Relaxed surfaces of Pb4ZrTi3O12 (I4mm)

Miller indices refer to the conventional cell with roughly a = 7.9 Å, c = 9.2 Å. A slab's termination, or an adsorbate's site, needn't be the most stable one. Unless it was free, the lattice is the bulk crystal's, which may come from another functional.

A (001) slab (36 O, 12 Pb, 9 Ti and 3 Zr atoms), relaxed in r2SCAN with the first 24 atoms held:
60
Lattice="7.8686 0 0 0 7.8686 0 0 0 28.0042" pbc="T T F"
Pb 2.038 2.038 11.835
Pb 5.83 2.038 11.835
Pb 2.038 5.83 11.835
Pb 5.83 5.83 11.835
O 3.934 3.934 12.35
O 0 0 12.42
O 3.934 0 12.471
O 0 3.934 12.471
Ti 0 0 14.178
Ti 3.934 0 14.214
Ti 0 3.934 14.214
Zr 3.934 3.934 14.308
O 1.953 0 14.596
O 5.915 0 14.596
O 0 1.953 14.596
O 0 5.915 14.596
O 3.934 1.888 14.662
O 1.888 3.934 14.662
O 5.981 3.934 14.662
O 3.934 5.981 14.662
Pb 1.896 1.896 16.169
Pb 5.972 1.896 16.169
Pb 1.896 5.972 16.169
Pb 5.972 5.972 16.169
Pb 1.924 5.844 7.794
Pb 5.944 5.844 7.794
O 0 7.291 8.053
O 3.934 7.472 8.136
O 3.934 4.235 8.162
O 0 4.314 8.164
Ti 3.934 7.841 9.828
Zr 0 0.013 9.912
Ti 3.934 3.915 9.854
Ti 0 3.962 9.883
O 3.934 1.965 10.243
O 1.967 3.991 10.237
O 5.902 3.991 10.237
O 0 2.058 10.275
O 2.039 7.809 10.279
O 5.83 7.809 10.279
O 3.934 5.889 10.357
O 0 5.83 10.454
O 3.934 3.956 16.708
O 0 3.968 16.792
O 0 7.848 16.77
O 3.934 7.81 16.883
Ti 3.934 3.827 18.455
Ti 0 3.875 18.529
Ti 3.934 0.13 18.611
Zr 0 0.104 18.687
O 3.934 1.984 18.764
O 0 2.077 18.916
O 1.985 4.065 18.902
O 5.884 4.065 18.902
O 3.934 5.805 19.196
O 2.05 7.716 19.164
O 5.819 7.716 19.164
O 0 5.83 19.301
Pb 2.039 5.755 20.42
Pb 5.83 5.755 20.42
